Relaxed point defects in Cu2SnZnTe2Se2 (C2)

Each is one defect in a periodic cell, named by the atoms that it adds and removes. Nearby atoms may have rearranged, and its site needn't be the most stable one. Unless it was free, the lattice is the bulk crystal's, which may come from another functional.

One Te vacancy (Cu12Se12Sn6Te11Zn6, charge -2), loosely relaxed in r2SCAN+rVV10:
47
Lattice="-8.3691 -5.8599 4.1533 -8.3691 5.8599 4.1533 -8.363 0 -8.294" pbc="T T T"
Se -12.832 -1.702 -5.737
Sn -8.418 0.068 -4.186
Te -14.526 1.718 -4.208
Te -10.679 1.65 -4.208
Cu -12.645 0.004 -4.091
Zn -18.747 -2.65 -2.161
Cu -10.512 3.225 -2.191
Zn -10.399 -2.744 -2.134
Se -12.505 -1.342 -2.095
Se -16.822 4.366 -2.13
Se -12.553 4.512 -2.129
Se -8.288 -1.402 -2.019
Cu -19.005 3.148 -1.988
Zn -14.589 3.181 -2.019
Se -16.667 -1.28 -1.94
Cu -14.606 -2.332 -1.749
Te -14.488 -4.251 -0.166
Te -10.227 1.69 -0.165
Cu -8.184 0.128 -0.13
Sn -21.505 0.351 -0.06
Cu -12.53 5.778 -0.088
Te -10.641 -4.193 0.042
Te -18.842 1.529 -0.015
Te -6.067 1.541 -0.009
Cu -16.764 0.05 0.068
Sn -12.492 0.128 0.071
Te -14.79 1.672 0.118
Sn -3.625 -0.142 0.227
Se -8.49 -1.174 1.873
Se -12.519 4.488 1.929
Cu -10.477 -2.577 2.01
Se -16.739 -1.442 1.97
Cu -6.118 3.139 1.97
Zn -10.486 3.157 1.98
Zn -14.614 -2.788 2.087
Zn -6.59 -2.651 2.141
Se -8.251 4.339 2.128
Se -12.546 -1.392 2.196
Cu -14.565 3.207 2.183
Te -9.669 -3.931 4.007
Sn -16.795 0.015 4.15
Sn -8.417 0.149 4.147
Cu -8.554 5.549 4.124
Cu -12.591 -0.025 4.2
Te -14.58 1.632 4.219
Te -10.692 1.717 4.174
Se -12.5 -1.361 6.185

One Zn vacancy (Cu12Se12Sn6Te12Zn5, charge -2), loosely relaxed in r2SCAN+rVV10:
47
Lattice="-8.3691 -5.8599 4.1533 -8.3691 5.8599 4.1533 -8.363 0 -8.294" pbc="T T T"
Se -12.504 -1.373 -6.131
Te -10.567 1.831 -4.351
Te -14.48 1.679 -4.215
Te -14.807 -4.174 -4.068
Cu -12.424 0.093 -4.145
Sn -8.475 0.146 -4.116
Sn -16.689 0.03 -4.027
Se -12.528 -1.346 -2.187
Cu -10.477 3.137 -2.19
Zn -10.446 -2.708 -2.094
Cu -18.813 3.196 -2.072
Zn -14.639 3.201 -2.086
Se -16.758 4.505 -2.14
Cu -14.609 -2.572 -2.049
Se -16.735 -1.501 -1.994
Se -8.328 -1.418 -1.978
Se -12.514 4.484 -1.999
Te -14.506 -4.205 -0.064
Cu -16.714 -0.073 -0.073
Sn -20.976 0.046 -0.07
Te -18.692 1.618 -0.064
Te -10.317 1.663 -0.113
Cu -8.38 -0.027 0.006
Sn -12.555 0.058 0.032
Sn -4.112 0.115 -0.02
Te -14.816 1.661 0.037
Cu -12.554 5.855 0.008
Te -10.617 -4.176 0.072
Te -6.434 1.648 0.062
Se -16.761 -1.392 1.987
Se -8.384 -1.371 2.023
Se -12.583 4.449 1.98
Zn -14.632 -2.708 2.084
Zn -6.263 -2.669 2.095
Zn -10.472 3.139 2.059
Cu -14.644 3.169 2.09
Cu -6.279 3.266 2.073
Cu -10.414 -2.737 2.178
Se -12.491 -1.426 2.203
Se -8.369 4.465 2.19
Cu -8.464 -5.801 4.139
Te -14.478 1.636 4.117
Sn -16.747 0.069 4.165
Te -10.603 1.628 4.195
Te -10.354 -4.092 4.299
Cu -12.557 -0.09 4.255
Se -12.528 -1.491 6.196

One Sn vacancy (Cu12Se12Sn5Te12Zn6, charge -4), loosely relaxed in r2SCAN+rVV10:
47
Lattice="-8.3691 -5.8599 4.1533 -8.3691 5.8599 4.1533 -8.363 0 -8.294" pbc="T T T"
Se -12.539 -1.423 -6.118
Cu -12.757 0.045 -4.183
Sn -8.415 0.106 -4.162
Te -14.831 1.496 -4.186
Te -14.799 -4.132 -4.117
Te -10.731 1.628 -4.136
Se -12.619 -1.347 -2.169
Cu -18.851 3.146 -2.18
Zn -14.625 3.087 -2.247
Se -16.767 4.473 -2.154
Zn -10.496 -2.657 -2.084
Cu -14.773 -2.557 -2.056
Se -16.728 -1.219 -2.094
Cu -10.447 3.157 -2.095
Zn -18.656 -2.575 -1.992
Se -8.333 -1.399 -1.992
Se -12.52 4.451 -1.985
Te -14.498 -4.184 -0.083
Te -18.681 1.678 -0.058
Te -10.642 -4.182 0.033
Cu -16.728 -0.077 -0.021
Sn -20.947 0.073 -0.011
Sn -12.559 0.092 0.027
Sn -4.169 0.083 0.042
Te -14.818 1.704 0.038
Te -10.298 1.674 -0.027
Cu -12.562 5.845 -0.013
Cu -8.377 -0.091 0.055
Te -6.44 1.673 0.059
Cu -10.332 -2.611 2.041
Zn -6.41 -2.617 1.963
Se -16.753 -1.376 2.009
Se -12.546 4.49 2.003
Zn -14.616 -2.687 2.08
Se -8.366 -1.294 2.078
Cu -14.62 3.196 2.11
Se -12.479 -1.41 2.183
Cu -6.228 3.115 2.2
Se -8.308 4.43 2.189
Zn -10.473 3.08 2.265
Cu -8.363 -5.848 4.146
Te -10.303 -4.146 4.099
Te -14.362 1.594 4.091
Cu -12.345 0.021 4.185
Sn -16.707 0.106 4.209
Te -10.307 1.494 4.207
Se -12.555 -1.418 6.136

One Sn vacancy (Cu12Se12Sn5Te12Zn6, charge -2, atomic moments summing to 1.5 μB), loosely relaxed in r2SCAN+rVV10:
47
Lattice="-8.3691 -5.8599 4.1533 -8.3691 5.8599 4.1533 -8.363 0 -8.294" pbc="T T T"
Se -12.528 -1.434 -6.141
Cu -12.726 0.031 -4.181
Te -14.821 1.5 -4.232
Te -14.819 -4.118 -4.084
Sn -8.425 0.083 -4.149
Te -10.72 1.652 -4.119
Se -12.611 -1.361 -2.154
Cu -18.848 3.135 -2.161
Zn -14.651 3.091 -2.229
Se -16.777 4.475 -2.163
Zn -10.487 -2.662 -2.088
Se -16.715 -1.221 -2.103
Cu -10.469 3.187 -2.077
Zn -18.655 -2.574 -2.005
Cu -14.768 -2.551 -2.024
Se -8.326 -1.412 -1.98
Se -12.541 4.449 -1.987
Te -14.512 -4.202 -0.075
Te -18.681 1.651 -0.06
Te -10.617 -4.199 0.029
Cu -16.727 -0.087 -0.032
Cu -8.367 -0.056 0.017
Sn -20.967 0.091 0.006
Sn -12.552 0.115 0.015
Sn -4.178 0.092 0.023
Te -14.826 1.687 0.029
Te -10.297 1.686 -0.027
Cu -12.568 5.842 0.007
Te -6.436 1.684 0.054
Cu -10.366 -2.622 2.033
Zn -6.405 -2.61 2.025
Se -16.763 -1.371 2.001
Se -8.403 -1.311 1.998
Se -12.545 4.466 2.01
Zn -14.629 -2.685 2.07
Cu -14.626 3.178 2.094
Se -12.483 -1.396 2.167
Cu -6.215 3.156 2.19
Se -8.312 4.435 2.195
Zn -10.472 3.072 2.276
Cu -8.364 -5.842 4.144
Te -10.305 -4.149 4.103
Te -14.378 1.63 4.113
Cu -12.344 0.033 4.171
Sn -16.686 0.071 4.201
Te -10.222 1.461 4.238
Se -12.543 -1.398 6.149

One Sn vacancy (Cu12Se12Sn5Te12Zn6, charge -3, atomic moments summing to 0.7 μB), loosely relaxed in r2SCAN+rVV10:
47
Lattice="-8.3691 -5.8599 4.1533 -8.3691 5.8599 4.1533 -8.363 0 -8.294" pbc="T T T"
Se -12.526 -1.439 -6.131
Cu -12.735 0.033 -4.194
Sn -8.422 0.091 -4.162
Te -14.826 1.505 -4.207
Te -14.813 -4.119 -4.103
Te -10.726 1.647 -4.121
Se -12.614 -1.362 -2.159
Cu -18.851 3.107 -2.197
Zn -14.668 3.09 -2.217
Se -16.788 4.478 -2.166
Zn -10.491 -2.673 -2.085
Se -16.726 -1.23 -2.079
Cu -10.466 3.182 -2.082
Zn -18.662 -2.586 -2.01
Cu -14.77 -2.557 -2.034
Se -8.339 -1.401 -2
Se -12.546 4.443 -1.979
Te -14.516 -4.187 -0.062
Te -18.691 1.664 -0.059
Te -10.621 -4.207 0.035
Cu -16.735 -0.079 -0.016
Cu -8.361 -0.077 0.027
Sn -20.963 0.095 0.009
Sn -12.561 0.112 0.009
Sn -4.163 0.095 0.041
Te -14.83 1.695 0.045
Te -10.287 1.681 -0.032
Te -6.44 1.681 0.049
Cu -12.578 5.844 0.006
Cu -10.337 -2.603 2.023
Zn -6.407 -2.628 1.971
Se -16.761 -1.374 2.008
Se -8.357 -1.295 2.041
Se -12.547 4.481 2.016
Zn -14.604 -2.656 2.089
Cu -14.628 3.199 2.102
Se -12.452 -1.381 2.161
Cu -6.222 3.137 2.197
Se -8.319 4.433 2.195
Zn -10.472 3.071 2.27
Cu -8.367 -5.835 4.142
Te -10.313 -4.143 4.087
Te -14.375 1.596 4.083
Cu -12.337 0.032 4.206
Sn -16.703 0.081 4.206
Te -10.213 1.46 4.208
Se -12.55 -1.409 6.154

One interstitial Se atom (Cu12Se13Sn6Te12Zn6, charge -2), loosely relaxed in r2SCAN+rVV10:
49
Lattice="-8.3691 -5.8599 4.1533 -8.3691 5.8599 4.1533 -8.363 0 -8.294" pbc="T T T"
Se -12.543 -1.469 -6.197
Cu -12.714 -0.123 -4.258
Te -14.464 1.742 -4.273
Te -10.776 1.5 -4.219
Cu -16.756 -5.798 -4.051
Te -14.804 -4.136 -4.088
Sn -16.636 0.058 -4.116
Sn -8.303 0.237 -4.116
Se -12.585 -1.362 -2.196
Zn -14.691 3.257 -2.161
Cu -10.656 3.015 -2.123
Se -16.781 4.548 -2.091
Cu -14.639 -2.663 -2.018
Zn -18.775 -2.598 -1.988
Zn -10.427 -2.608 -2.045
Se -8.248 -1.338 -2.027
Cu -18.783 3.208 -2.017
Se -12.547 4.471 -2.036
Se -16.645 -1.29 -1.884
Te -14.233 -4.298 -0.107
Cu -8.33 0.037 -0.046
Sn -20.91 0.146 -0.001
Sn -12.565 0.061 0.005
Sn -4.158 0.149 0.011
Te -10.332 1.628 -0.014
Te -18.63 1.682 0.015
Te -6.429 1.747 0.011
Te -14.711 1.816 -0.015
Te -10.423 -3.943 0.138
Cu -16.637 0.111 0.418
Se -16.913 -2.149 1.154
Zn -14.628 -2.664 1.985
Zn -6.36 -2.707 2.033
Se -8.369 -1.307 1.954
Cu -6.285 3.318 2.015
Cu -14.475 3.356 2.036
Se -12.399 4.584 1.981
Cu -10.448 -2.472 2.196
Se -12.504 -1.331 2.213
Zn -10.3 3.182 2.221
Se -8.304 4.59 2.259
Se -15.728 -0.115 2.752
Sn -17.894 -0.805 3.987
Te -14.391 1.813 4.048
Te -10.289 -4.084 4.143
Cu -20.572 0.058 4.095
Cu -12.508 0.101 4.172
Te -10.517 1.643 4.266
Se -12.552 -1.309 6.125

One interstitial Se atom (Cu12Se13Sn6Te12Zn6, charge -1, atomic moments summing to 0.8 μB), loosely relaxed in r2SCAN+rVV10:
49
Lattice="-8.3691 -5.8599 4.1533 -8.3691 5.8599 4.1533 -8.363 0 -8.294" pbc="T T T"
Cu -8.406 0.05 -8.231
Se -12.534 -1.44 -6.179
Te -14.473 1.725 -4.281
Cu -12.674 -0.095 -4.224
Te -10.753 1.541 -4.156
Te -14.818 -4.161 -4.092
Sn -16.66 0.064 -4.149
Sn -8.303 0.21 -4.115
Se -12.59 -1.382 -2.195
Zn -14.708 3.244 -2.176
Se -16.79 4.55 -2.107
Se -12.556 4.464 -2.05
Cu -14.658 -2.664 -2.03
Zn -18.791 -2.595 -1.974
Zn -10.43 -2.63 -2.04
Se -8.257 -1.358 -2.024
Cu -10.551 3.122 -2.047
Cu -18.795 3.22 -2.011
Se -16.656 -1.285 -1.934
Te -14.261 -4.292 -0.098
Cu -8.316 0.023 -0.051
Sn -20.909 0.145 -0.006
Sn -12.575 0.068 -0.02
Sn -4.17 0.148 0.011
Te -10.317 1.619 -0.002
Te -18.632 1.679 0.012
Te -14.713 1.821 -0.007
Te -6.431 1.751 0.019
Te -10.451 -3.979 0.152
Cu -16.616 0.123 0.395
Se -16.853 -2.124 1.124
Se -8.369 -1.331 1.936
Zn -14.588 -2.668 2.005
Cu -6.312 3.324 2.021
Se -12.41 4.582 1.975
Zn -6.336 -2.7 2.055
Cu -14.472 3.36 2.053
Cu -10.441 -2.495 2.214
Se -12.486 -1.325 2.186
Zn -10.349 3.156 2.223
Se -8.351 4.572 2.225
Se -15.708 -0.075 2.746
Sn -17.853 -0.765 3.968
Cu -20.602 0.031 4.079
Te -14.367 1.817 4.06
Te -10.291 -4.092 4.164
Cu -12.503 0.072 4.162
Te -10.535 1.644 4.279
Se -12.574 -1.318 6.129

One interstitial Te atom (Cu12Se12Sn6Te13Zn6, charge -2), loosely relaxed in r2SCAN+rVV10:
49
Lattice="-8.3691 -5.8599 4.1533 -8.3691 5.8599 4.1533 -8.363 0 -8.294" pbc="T T T"
Se -12.404 -1.504 -6.233
Cu -12.424 -0.117 -4.294
Te -14.405 1.477 -4.32
Te -14.696 -4.182 -4.166
Te -10.652 1.687 -4.238
Sn -16.717 0.047 -4.108
Te -8.201 -1.501 -4.005
Sn -8.341 1 -2.703
Se -16.675 4.342 -2.597
Se -12.455 -1.402 -2.289
Cu -18.706 3.116 -2.272
Zn -14.636 3.073 -2.291
Cu -14.568 -2.555 -2.213
Cu -10.511 3.185 -2.16
Zn -18.759 -2.65 -2.086
Zn -10.531 -2.849 -1.966
Se -12.592 4.425 -2.017
Se -16.643 -1.377 -1.937
Se -8.485 -1.823 -1.158
Te -14.441 -4.055 -0.193
Sn -12.56 -0.036 -0.051
Te -18.62 1.722 -0.085
Cu -16.667 0.045 0.044
Sn -20.819 0.056 -0.017
Sn -4.129 0.118 0.027
Te -14.692 1.704 0.014
Te -10.409 1.739 -0.035
Te -6.351 1.762 0.039
Cu -12.787 5.727 -0.011
Te -10.773 -4.438 0.083
Cu -8.385 0.192 0.158
Cu -10.323 -2.766 1.963
Zn -6.205 -2.735 1.973
Zn -14.419 -2.635 1.956
Se -16.701 -1.425 1.958
Se -8.32 -1.399 2.035
Se -12.663 4.484 2.045
Zn -10.527 3.221 2.097
Cu -6.291 3.207 2.131
Cu -14.755 3.268 2.108
Se -8.358 4.44 2.097
Se -12.322 -1.43 2.175
Te -14.423 1.53 4.046
Te -10.236 -4.165 4.068
Sn -16.756 0.071 4.097
Te -10.654 1.541 4.103
Cu -12.56 -0.145 4.157
Se -12.581 -1.441 6.135
Cu -16.658 0.091 8.114

One interstitial Te atom (Cu12Se12Sn6Te13Zn6, charge -1, atomic moments summing to 0.8 μB), loosely relaxed in r2SCAN+rVV10:
49
Lattice="-8.3691 -5.8599 4.1533 -8.3691 5.8599 4.1533 -8.363 0 -8.294" pbc="T T T"
Se -12.396 -1.505 -6.218
Cu -12.424 -0.121 -4.278
Te -14.399 1.48 -4.337
Te -14.722 -4.159 -4.174
Te -10.65 1.684 -4.235
Sn -16.712 0.051 -4.113
Te -8.243 -1.478 -3.979
Sn -8.317 1.035 -2.7
Se -16.627 4.342 -2.562
Se -12.459 -1.382 -2.251
Zn -14.593 3.045 -2.289
Cu -14.562 -2.555 -2.209
Cu -18.669 3.14 -2.204
Cu -10.508 3.194 -2.164
Zn -18.769 -2.666 -2.102
Zn -10.554 -2.88 -1.974
Se -16.648 -1.396 -1.956
Se -12.58 4.429 -2.011
Se -8.471 -1.848 -1.173
Te -14.437 -4.043 -0.184
Te -18.655 1.65 -0.079
Sn -20.885 0.035 -0.028
Cu -16.708 -0.024 0.042
Sn -12.495 -0.003 -0.031
Sn -4.138 0.1 0.023
Te -14.724 1.615 -0.031
Te -10.381 1.755 -0.03
Te -6.337 1.753 0.048
Cu -12.802 5.728 -0.003
Te -10.787 -4.435 0.096
Cu -8.365 0.179 0.115
Cu -10.336 -2.759 1.969
Zn -6.217 -2.707 1.97
Zn -14.399 -2.633 1.98
Se -16.69 -1.441 1.981
Se -8.333 -1.388 2.028
Cu -14.801 3.204 2.008
Se -12.681 4.466 2.035
Cu -6.284 3.22 2.126
Zn -10.519 3.255 2.092
Se -8.345 4.459 2.098
Se -12.314 -1.398 2.175
Te -14.44 1.564 4.027
Te -10.252 -4.183 4.055
Cu -12.532 -0.08 4.148
Sn -16.761 0.086 4.102
Te -10.623 1.599 4.122
Se -12.58 -1.428 6.107
Cu -16.665 0.082 8.143

One interstitial Zn atom (Cu12Se12Sn6Te12Zn7, charge +1, atomic moments summing to 0.7 μB), loosely relaxed in r2SCAN+rVV10:
49
Lattice="-8.3691 -5.8599 4.1533 -8.3691 5.8599 4.1533 -8.363 0 -8.294" pbc="T T T"
Cu -8.372 0.068 -8.148
Se -12.517 -1.394 -6.149
Cu -12.501 -0.04 -4.164
Te -14.439 1.604 -4.167
Te -14.82 -4.12 -4.102
Sn -16.748 0.121 -4.102
Sn -8.317 0.136 -4.118
Te -10.602 1.652 -4.133
Zn -14.631 3.267 -2.169
Zn -18.833 -2.637 -2.078
Zn -10.62 -2.529 -2.086
Se -12.685 -1.3 -2.116
Cu -18.824 3.246 -2.13
Cu -10.418 3.209 -2.138
Se -16.761 4.493 -2.077
Cu -14.737 -2.611 -2.045
Se -12.479 4.457 -2.001
Se -16.748 -1.305 -1.901
Se -8.399 -1.327 -1.92
Te -14.396 -4.218 -0.105
Te -10.31 1.742 -0.054
Te -18.752 1.77 -0.061
Te -10.42 -4.254 -0.049
Sn -20.964 0.103 0.031
Sn -4.195 0.139 0.025
Te -6.448 1.738 0.03
Te -14.731 1.757 -0.01
Sn -12.517 0.1 0.086
Cu -8.379 0.065 0.086
Cu -16.752 0.169 0.1
Se -16.727 -1.399 1.903
Zn -14.631 -2.697 1.985
Cu -10.386 -2.685 1.978
Zn -6.286 -2.649 2.035
Se -8.382 -1.353 2.016
Se -12.596 4.524 2.007
Cu -14.679 3.234 2.098
Cu -6.29 3.161 2.132
Se -12.474 -1.475 2.155
Zn -16.686 1.638 2.209
Zn -10.555 3.116 2.172
Se -8.392 4.207 2.666
Te -10.308 -4.141 4.066
Cu -12.603 -0.114 4.123
Cu -20.807 -0.009 4.12
Te -14.532 1.598 4.105
Te -10.71 1.588 4.259
Sn -16.645 -0.368 4.493
Se -12.63 -1.386 6.177

One interstitial Sn atom (Cu12Se12Sn7Te12Zn6, charge +2), loosely relaxed in r2SCAN+rVV10:
49
Lattice="-8.3691 -5.8599 4.1533 -8.3691 5.8599 4.1533 -8.363 0 -8.294" pbc="T T T"
Se -12.541 -1.347 -6.118
Te -14.485 1.646 -4.161
Te -14.84 -4.171 -4.086
Cu -12.524 0.019 -4.149
Cu -4.194 -0.01 -4.133
Sn -16.758 0.098 -4.12
Sn -8.364 0.167 -4.149
Te -10.631 1.7 -4.079
Cu -16.728 5.825 -4.08
Se -12.7 -1.305 -2.152
Cu -18.855 3.327 -2.172
Zn -14.63 3.328 -2.188
Zn -18.833 -2.698 -2.066
Cu -14.678 -2.661 -2.051
Zn -10.671 -2.566 -2.082
Cu -10.439 3.242 -2.074
Se -16.769 4.496 -2.095
Se -16.727 -1.419 -1.995
Se -8.372 -1.293 -1.964
Se -12.492 4.492 -1.966
Te -18.814 1.741 -0.18
Cu -16.756 0.024 -0.105
Te -14.657 1.703 -0.111
Te -10.282 1.693 -0.068
Te -14.466 -4.167 -0.033
Sn -20.997 0.059 0.014
Sn -4.191 0.112 0.015
Te -10.685 -4.152 0.103
Sn -12.459 0.024 0.098
Cu -8.374 0.01 0.074
Te -6.445 1.66 0.068
Se -8.403 -1.375 2.021
Sn -16.675 1.655 2.008
Se -12.497 4.496 2.009
Zn -14.643 -2.694 2.11
Cu -10.446 -2.65 2.135
Zn -6.282 -2.623 2.118
Se -16.75 -1.379 2.078
Zn -10.454 3.104 2.114
Cu -6.214 3.128 2.109
Cu -14.471 3.171 2.085
Se -12.511 -1.437 2.245
Se -8.285 4.278 2.399
Te -10.279 -4.212 4.117
Cu -12.529 -0.082 4.206
Te -14.44 1.608 4.217
Te -10.667 1.646 4.236
Sn -16.781 -0.032 4.508
Se -12.585 -1.427 6.175

One interstitial Sn atom (Cu12Se12Sn7Te12Zn6, charge +1, atomic moments summing to 0.7 μB), loosely relaxed in r2SCAN+rVV10:
49
Lattice="-8.3691 -5.8599 4.1533 -8.3691 5.8599 4.1533 -8.363 0 -8.294" pbc="T T T"
Cu -8.365 0.036 -8.149
Se -12.515 -1.338 -6.134
Cu -12.508 -0.003 -4.159
Te -14.82 -4.15 -4.09
Sn -8.349 0.151 -4.098
Te -14.442 1.628 -4.147
Te -10.618 1.671 -4.112
Se -12.687 -1.3 -2.151
Cu -18.841 3.302 -2.168
Zn -14.615 3.329 -2.188
Zn -18.844 -2.676 -2.077
Zn -10.658 -2.581 -2.063
Cu -10.437 3.215 -2.118
Se -16.762 4.502 -2.057
Cu -14.674 -2.655 -2.047
Se -16.728 -1.409 -2.049
Se -12.471 4.495 -1.99
Se -8.368 -1.331 -1.94
Cu -16.72 0.045 -0.171
Te -18.791 1.744 -0.159
Te -14.43 -4.216 -0.07
Te -14.671 1.74 -0.09
Te -10.289 1.73 -0.063
Cu -8.372 0.043 0.043
Sn -20.973 0.083 0.002
Sn -4.199 0.136 0.005
Te -6.45 1.711 0.036
Te -10.658 -4.111 0.114
Sn -12.473 0.065 0.075
Se -16.745 -1.451 1.821
Zn -14.65 -2.692 2.022
Se -8.396 -1.333 2.005
Se -12.525 4.506 2.008
Cu -10.454 -2.583 2.134
Zn -6.276 -2.582 2.117
Sn -16.685 1.486 2.118
Cu -6.254 3.12 2.123
Cu -14.537 3.193 2.102
Se -12.542 -1.407 2.221
Zn -10.491 3.113 2.156
Se -8.33 4.201 2.639
Te -10.298 -4.177 4.098
Cu -12.592 -0.086 4.203
Cu -20.858 -0.014 4.157
Sn -8.381 0.138 4.152
Te -14.45 1.658 4.243
Te -10.699 1.61 4.254
Sn -16.768 -0.236 4.592
Se -12.614 -1.427 6.179

Se in place of one Cu atom (Cu11Se13Sn6Te12Zn6, charge +1), loosely relaxed in r2SCAN+rVV10:
48
Lattice="-8.3691 -5.8599 4.1533 -8.3691 5.8599 4.1533 -8.363 0 -8.294" pbc="T T T"
Se -12.561 -1.39 -6.131
Cu -12.602 -0.012 -4.158
Te -14.515 1.678 -4.212
Se -15.964 5.396 -4.245
Te -10.702 1.701 -4.103
Te -14.701 -4.022 -4.017
Sn -8.432 0.166 -4.015
Se -12.596 -1.359 -2.158
Zn -18.881 -2.657 -2.086
Zn -10.5 -2.687 -2.068
Cu -10.455 3.212 -2.082
Se -16.762 -1.349 -1.971
Zn -14.579 3.124 -2.03
Cu -18.877 3.203 -2.036
Cu -14.686 -2.503 -1.925
Se -8.373 -1.409 -1.948
Se -16.764 4.361 -1.887
Se -12.508 4.452 -1.939
Te -14.502 -4.207 -0.057
Te -10.297 1.667 -0.077
Sn -20.899 0.041 0.039
Cu -16.725 0.034 -0.002
Cu -8.399 -0.025 0.022
Sn -12.557 0.092 0.029
Sn -4.119 0.113 0.002
Te -6.422 1.587 -0.05
Te -18.678 1.67 -0.033
Cu -12.56 5.841 0.016
Te -10.67 -4.165 0.07
Te -14.79 1.678 0.116
Se -8.275 4.213 1.801
Se -16.773 -1.389 1.922
Zn -6.358 -2.589 2.001
Se -8.476 -1.362 2.002
Cu -6.118 3.058 1.962
Se -12.594 4.489 2.003
Zn -14.646 -2.66 2.054
Cu -10.524 -2.658 2.122
Cu -14.67 3.241 2.128
Zn -10.547 3.156 2.05
Se -12.543 -1.382 2.179
Sn -16.798 0.125 4.031
Te -10.29 -4.163 4.126
Cu -12.575 0.017 4.136
Te -14.519 1.672 4.116
Sn -8.408 0.112 4.16
Te -10.661 1.71 4.201
Se -12.602 -1.343 6.116

Se in place of one Zn atom (Cu12Se13Sn6Te12Zn5, charge +1, atomic moments summing to 0.7 μB), loosely relaxed in r2SCAN+rVV10:
48
Lattice="-8.3691 -5.8599 4.1533 -8.3691 5.8599 4.1533 -8.363 0 -8.294" pbc="T T T"
Cu -8.373 -0.002 -8.175
Se -12.52 -1.487 -6.077
Cu -12.473 -0.016 -4.175
Te -14.444 1.656 -4.207
Te -14.795 -4.194 -4.069
Sn -16.69 0.094 -4.095
Sn -8.388 0.084 -4.097
Te -10.617 1.685 -4.147
Se -18.785 -2.137 -2.533
Se -12.45 -1.364 -2.167
Zn -10.386 -2.721 -2.105
Zn -14.637 3.159 -2.083
Cu -10.443 3.168 -2.113
Se -16.77 4.442 -2.099
Cu -14.39 -2.73 -2.048
Se -8.313 -1.405 -1.952
Cu -18.821 3.163 -2.018
Se -12.512 4.422 -1.978
Se -16.341 -1.369 -1.926
Te -18.652 1.554 -0.056
Te -10.277 1.68 -0.064
Te -14.464 -4.247 -0.024
Te -10.639 -4.22 0.018
Cu -16.655 -0.05 0.049
Sn -20.951 0.037 0.008
Cu -8.385 -0.039 0.032
Sn -12.523 0.082 0.011
Cu -12.539 5.783 0.003
Sn -4.227 0.048 0.101
Te -14.779 1.673 0.066
Te -6.471 1.656 0.055
Cu -10.457 -2.66 2.005
Se -16.736 -1.417 2.037
Se -8.398 -1.381 2.027
Se -12.587 4.494 2.031
Zn -14.609 -2.706 2.083
Zn -6.319 -2.716 2.08
Zn -10.518 3.149 2.097
Cu -6.529 3.147 2.108
Cu -14.638 3.24 2.062
Se -12.503 -1.397 2.167
Se -8.465 4.523 2.252
Te -10.291 -4.185 4.011
Cu -12.625 0.033 4.132
Te -14.545 1.702 4.069
Sn -16.753 0.068 4.185
Te -10.643 1.643 4.226
Se -12.963 -1.319 6.075

Te in place of one Cu atom (Cu11Se12Sn6Te13Zn6, charge +3), loosely relaxed in r2SCAN+rVV10:
48
Lattice="-8.3691 -5.8599 4.1533 -8.3691 5.8599 4.1533 -8.363 0 -8.294" pbc="T T T"
Se -12.523 -1.418 -6.11
Cu -12.618 0.005 -4.183
Te -14.511 1.721 -4.201
Te -10.676 1.658 -4.116
Te -14.608 -4.004 -3.982
Sn -8.378 0.171 -3.936
Se -12.589 -1.357 -2.197
Zn -10.486 -2.641 -2.059
Cu -10.44 3.178 -2.094
Zn -18.787 -2.618 -1.979
Se -16.721 -1.322 -2.004
Zn -14.571 3.1 -1.992
Cu -18.858 3.177 -2.021
Cu -14.667 -2.495 -1.906
Se -8.339 -1.416 -1.89
Se -12.494 4.412 -1.924
Se -16.762 4.326 -1.764
Te -10.286 1.616 -0.104
Te -14.466 -4.196 -0.041
Te -10.672 -4.186 0.025
Cu -16.711 0.033 -0.029
Sn -4.228 -0.008 -0.002
Sn -12.536 0.054 0.003
Te -18.673 1.666 -0.012
Te -6.393 1.666 0.041
Cu -12.56 5.831 -0.014
Sn -20.814 -0.019 0.054
Cu -8.329 -0.007 0.056
Te -14.772 1.656 0.147
Se -8.431 4.23 1.664
Se -16.757 -1.427 1.857
Cu -10.45 -2.624 2.018
Zn -6.312 -2.636 2.006
Se -8.395 -1.372 2.009
Zn -10.652 3.059 2.01
Se -12.635 4.478 1.953
Zn -14.613 -2.664 2.073
Cu -6.269 3.229 2.061
Se -12.497 -1.402 2.185
Cu -14.668 3.207 2.165
Sn -16.775 0.152 3.894
Te -8.176 5.693 4.002
Te -10.381 -4.11 4.064
Cu -12.521 -0.015 4.147
Sn -8.393 0.143 4.135
Te -14.472 1.626 4.131
Te -10.645 1.712 4.212
Se -12.582 -1.38 6.115

Te in place of one Cu atom (Cu11Se12Sn6Te13Zn6, charge +1), loosely relaxed in r2SCAN+rVV10:
48
Lattice="-8.3691 -5.8599 4.1533 -8.3691 5.8599 4.1533 -8.363 0 -8.294" pbc="T T T"
Te -14.499 1.664 -4.208
Te -14.802 -4.177 -4.098
Cu -12.627 -0.054 -4.055
Te -10.589 1.497 -4.126
Sn -16.702 0.016 -4.001
Sn -8.214 0.075 -4.016
Te -18.749 4.092 -2.568
Zn -10.438 -2.781 -2.168
Se -16.083 4.77 -2.177
Se -12.561 -1.445 -2.111
Cu -10.375 3.099 -2.131
Zn -18.816 -2.758 -2.038
Cu -14.61 -2.695 -2.048
Zn -14.363 3.024 -2.011
Se -16.692 -1.504 -1.878
Se -8.318 -1.492 -1.932
Se -12.354 4.419 -1.909
Te -18.749 1.61 -0.156
Te -10.312 1.629 -0.071
Te -10.61 -4.177 0.03
Te -14.398 -4.141 0.02
Cu -16.823 -0.05 0.018
Cu -8.372 -0.026 -0.041
Sn -12.56 0.056 0.028
Sn -4.223 0.095 -0.036
Te -6.477 1.686 0.017
Cu -12.51 5.835 0.032
Sn -20.934 0.03 0.091
Te -14.85 1.596 0.069
Zn -6.599 -2.808 2.023
Cu -10.501 -2.62 2.028
Se -16.751 -1.413 1.984
Se -8.52 -1.286 2.007
Zn -10.498 3.183 2.024
Se -12.61 4.442 1.975
Zn -14.599 -2.614 2.116
Cu -14.632 3.135 2.08
Cu -6.299 3.182 2.061
Se -4.648 -1.296 2.194
Se -8.36 4.416 2.152
Se -12.494 -1.32 2.25
Cu -8.413 -5.791 4.012
Te -10.342 -4.13 4.042
Sn -16.788 0.028 4.142
Te -14.538 1.596 4.096
Te -10.663 1.668 4.195
Cu -12.599 -0.065 4.31
Se -12.573 -1.468 6.234
